Relaxed structures: I-42d CdSiAs2(101) on Pn-3m Cu2O(110)

2 cells of CdSiAs2(101) on 3 of Cu2O(110), with [010] along [1-10]; the film is strained by +2.5% and +1.6% in the plane and −1.3% along its normal. The learned potential PET-MAD placed the film on the substrate, for up to three pairs of terminations. DFT then relaxed up to 6 Å on each side of the interface, with the rest of the substrate held and the rest of the film rigid, and the same atoms of each slab alone.

The interface (40 As, 20 Cd, 96 Cu, 48 O and 20 Si atoms), relaxed in r2SCAN+rVV10:
224
Lattice="0 5.996 0 -12.7194 0 0 0 0 64" pbc="T T F"
Cu -10.902 3.002 7.594
Cu -6.662 3.002 7.594
Cu -2.422 3.002 7.594
O -12.67 3.002 8.247
O -8.43 3.002 8.247
O -4.191 3.002 8.247
O -10.474 0.005 8.277
O -6.235 0.005 8.277
O -1.995 0.005 8.277
Cu -9.356 1.411 8.405
Cu -5.117 1.411 8.405
Cu -0.877 1.411 8.405
Cu -9.355 4.595 8.409
Cu -5.115 4.595 8.409
Cu -0.875 4.595 8.409
Cu -11.576 0.005 9.723
Cu -7.337 0.005 9.723
Cu -3.097 0.005 9.723
Cu -11.796 2.997 9.91
Cu -7.556 2.997 9.91
Cu -3.316 2.997 9.91
O -12.669 0.005 11.223
O -8.429 0.005 11.223
O -4.189 0.005 11.223
Cu -9.479 1.518 11.267
Cu -5.24 1.518 11.267
Cu -1 1.518 11.267
O -10.566 3.004 11.29
O -6.327 3.004 11.29
O -2.087 3.004 11.29
Cu -9.476 4.486 11.261
Cu -5.236 4.486 11.261
Cu -0.996 4.486 11.261
Cu -11.659 0 12.745
Cu -7.42 0 12.745
Cu -3.18 0 12.745
Cu -11.659 2.998 12.745
Cu -7.42 2.998 12.745
Cu -3.18 2.998 12.745
O -10.6 0 14.244
O -6.36 0 14.244
O -2.12 0 14.244
Cu -9.54 1.499 14.244
Cu -5.3 1.499 14.244
Cu -1.06 1.499 14.244
O -8.48 2.998 14.244
O -4.24 2.998 14.244
O 0 2.998 14.244
Cu -9.54 4.497 14.244
Cu -5.3 4.497 14.244
Cu -1.06 4.497 14.244
Cu -11.659 0 15.743
Cu -7.42 0 15.743
Cu -3.18 0 15.743
Cu -11.659 2.998 15.743
Cu -7.42 2.998 15.743
Cu -3.18 2.998 15.743
O -8.48 0 17.242
O -4.24 0 17.242
O 0 0 17.242
Cu -9.54 1.499 17.242
Cu -5.3 1.499 17.242
Cu -1.06 1.499 17.242
O -10.6 2.998 17.242
O -6.36 2.998 17.242
O -2.12 2.998 17.242
Cu -9.54 4.497 17.242
Cu -5.3 4.497 17.242
Cu -1.06 4.497 17.242
Cu -11.659 0 18.741
Cu -7.42 0 18.741
Cu -3.18 0 18.741
Cu -11.659 2.998 18.741
Cu -7.42 2.998 18.741
Cu -3.18 2.998 18.741
O -10.6 0 20.24
O -6.36 0 20.24
O -2.12 0 20.24
Cu -9.54 1.499 20.24
Cu -5.3 1.499 20.24
Cu -1.06 1.499 20.24
O -8.48 2.998 20.24
O -4.24 2.998 20.24
O 0 2.998 20.24
Cu -9.54 4.497 20.24
Cu -5.3 4.497 20.24
Cu -1.06 4.497 20.24
Cu -11.659 0 21.739
Cu -7.42 0 21.739
Cu -3.18 0 21.739
Cu -11.659 2.998 21.739
Cu -7.42 2.998 21.739
Cu -3.18 2.998 21.739
O -8.48 0 23.238
O -4.24 0 23.238
O 0 0 23.238
Cu -9.54 1.499 23.238
Cu -5.3 1.499 23.238
Cu -1.06 1.499 23.238
O -10.6 2.998 23.238
O -6.36 2.998 23.238
O -2.12 2.998 23.238
Cu -9.54 4.497 23.238
Cu -5.3 4.497 23.238
Cu -1.06 4.497 23.238
Cu -11.659 0 24.737
Cu -7.42 0 24.737
Cu -3.18 0 24.737
Cu -11.659 2.998 24.737
Cu -7.42 2.998 24.737
Cu -3.18 2.998 24.737
O -10.617 0.005 26.235
O -2.124 0.038 26.234
Cu -9.568 1.501 26.21
Cu -5.302 1.463 26.238
Cu -1.058 1.537 26.207
O -12.717 3.036 26.224
O -8.527 3.004 26.174
O -4.247 2.967 26.236
Cu -9.565 4.508 26.216
Cu -5.322 4.465 26.225
Cu -1.053 4.539 26.203
O -6.386 5.974 26.25
Cu -3.056 3.02 27.646
Cu -7.515 2.938 27.698
Cu -11.562 3.04 27.67
Cu -3.23 5.98 27.709
Cu -11.565 0.069 27.808
Cu -7.38 5.977 27.809
Cu -0.827 1.656 28.914
Cu -5.474 4.486 28.924
O -6.432 2.894 29.132
O -10.487 3.031 29.113
O -1.921 3.129 29.08
Cu -0.892 4.632 29.058
Cu -5.329 1.4 29.171
Cu -9.461 1.525 29.184
Cu -9.431 4.516 29.154
O -4.277 5.871 29.202
O -12.593 0.14 29.33
O -8.354 0.025 29.368
Cu -3.255 4.536 30.452
Cu -11.376 5.433 30.608
Cu -7.35 0.067 30.954
As -4.405 2.592 31.061
Cd -1.486 2.099 31.355
Cd -6.902 3.474 31.437
As -9.209 2.452 32.019
As -2.509 5.737 32.282
Si -10.701 4.359 32.409
Si -4.323 1.147 32.859
As -6.451 5.992 33.096
As -12.627 3.025 33.205
Si -8.399 1.218 33.879
Si -1.814 4.202 33.967
As -10.089 5.624 34.35
As -3.724 2.802 34.465
Cd -12.095 1.195 35.086
Cd -5.897 4.217 35.108
As -7.737 2.434 35.803
As -1.321 5.502 35.852
Cd -3.29 1.165 36.453
Cd -9.649 4.163 36.453
As -11.717 2.693 37.29
As -5.357 5.691 37.29
Si -7.193 1.173 37.736
Si -0.834 4.171 37.736
As -2.776 2.933 38.373
As -9.136 5.931 38.373
Si -11.087 1.173 39.001
Si -4.728 4.17 39.001
As -6.563 2.698 39.446
As -0.203 5.696 39.446
Cd -2.273 1.16 40.288
Cd -8.633 4.158 40.288
As -10.584 2.449 40.932
As -4.224 5.447 40.932
Cd -6.164 1.165 41.576
Cd -12.524 4.163 41.576
As -1.872 2.693 42.413
As -8.232 5.691 42.413
Si -10.068 1.173 42.859
Si -3.708 4.171 42.859
As -5.651 2.933 43.496
As -12.011 5.931 43.496
Si -1.242 1.173 44.124
Si -7.602 4.17 44.124
As -9.438 2.698 44.569
As -3.078 5.696 44.569
Cd -5.148 1.16 45.411
Cd -11.508 4.158 45.411
As -0.739 2.449 46.055
As -7.099 5.447 46.055
Cd -9.039 1.165 46.699
Cd -2.679 4.163 46.699
As -4.747 2.693 47.536
As -11.106 5.691 47.536
Si -0.223 1.173 47.982
Si -6.583 4.171 47.982
As -8.526 2.933 48.619
As -2.166 5.931 48.619
Si -4.117 1.173 49.247
Si -10.477 4.17 49.247
As -12.312 2.698 49.692
As -5.953 5.696 49.692
Cd -8.023 1.16 50.535
Cd -1.663 4.158 50.535
As -3.582 2.453 51.151
As -9.94 5.422 51.188
Cd -11.89 1.151 51.784
Cd -5.388 4.265 51.892
As -7.498 2.749 52.601
As -1.239 5.708 52.612
Si -3.058 1.238 53.099
Si -9.409 4.121 53.114
As -11.356 2.902 53.717
Si -6.983 0.857 53.8
As -4.884 5.917 53.985
Si -0.591 4.21 54.372
As -2.596 2.923 54.764
As -8.538 5.474 54.874
Cd -10.857 0.715 55.15
Cd -1.353 1.071 55.948
As -12.577 5.117 56.416

The strained slab of I-42d CdSiAs2(101) alone (40 As, 20 Cd and 20 Si atoms), relaxed in r2SCAN+rVV10:
80
Lattice="0 5.996 0 -12.7194 0 0 0 0 40.32" pbc="T T F"
As -5.055 2.142 7.22
Cd -3.556 4.099 7.669
Cd -6.771 3.72 8.5
As -9.109 2.512 8.805
As -2.343 5.957 8.889
Si -4.354 1.247 9.284
As -0.047 2.961 9.673
Si -10.654 3.878 9.917
As -6.296 5.924 9.907
Si -8.218 1.156 10.547
Si -1.885 4.269 10.55
As -3.702 2.747 11.043
As -10.146 5.808 11.043
Cd -12.27 1.308 11.752
Cd -5.764 4.192 11.858
As -7.708 2.456 12.463
As -1.345 5.484 12.497
Cd -3.268 1.198 13.12
Cd -9.628 4.196 13.12
As -11.696 2.726 13.957
As -5.336 5.724 13.957
Si -7.172 1.206 14.403
Si -0.813 4.204 14.403
As -2.756 2.966 15.04
As -9.115 5.964 15.04
Si -11.066 1.205 15.668
Si -4.707 4.203 15.668
As -6.542 2.731 16.113
As -0.182 5.729 16.113
Cd -2.252 1.193 16.956
Cd -8.612 4.191 16.956
As -10.563 2.482 17.599
As -4.203 5.48 17.599
Cd -6.143 1.198 18.243
Cd -12.503 4.196 18.243
As -1.851 2.726 19.08
As -8.211 5.724 19.08
Si -10.047 1.206 19.526
Si -3.687 4.204 19.526
As -5.63 2.966 20.163
As -11.99 5.964 20.163
Si -1.222 1.205 20.791
Si -7.581 4.203 20.791
As -9.417 2.731 21.236
As -3.057 5.729 21.236
Cd -5.127 1.193 22.078
Cd -11.486 4.191 22.078
As -0.718 2.482 22.722
As -7.078 5.48 22.722
Cd -9.018 1.198 23.366
Cd -2.658 4.196 23.366
As -4.726 2.726 24.203
As -11.085 5.724 24.203
Si -0.202 1.206 24.649
Si -6.562 4.204 24.649
As -8.505 2.966 25.286
As -2.145 5.964 25.286
Si -4.096 1.205 25.914
Si -10.456 4.203 25.914
As -12.291 2.731 26.359
As -5.932 5.729 26.359
Cd -8.002 1.193 27.202
Cd -1.642 4.191 27.202
As -3.561 2.486 27.818
As -9.919 5.455 27.855
Cd -11.869 1.184 28.451
Cd -5.367 4.298 28.559
As -7.477 2.782 29.268
As -1.218 5.741 29.279
Si -3.037 1.271 29.766
Si -9.388 4.154 29.781
As -11.335 2.935 30.384
Si -6.962 0.89 30.467
As -4.863 5.95 30.652
Si -0.57 4.243 31.039
As -2.575 2.956 31.431
As -8.517 5.507 31.541
Cd -10.836 0.748 31.817
Cd -1.332 1.104 32.615
As -12.556 5.15 33.083
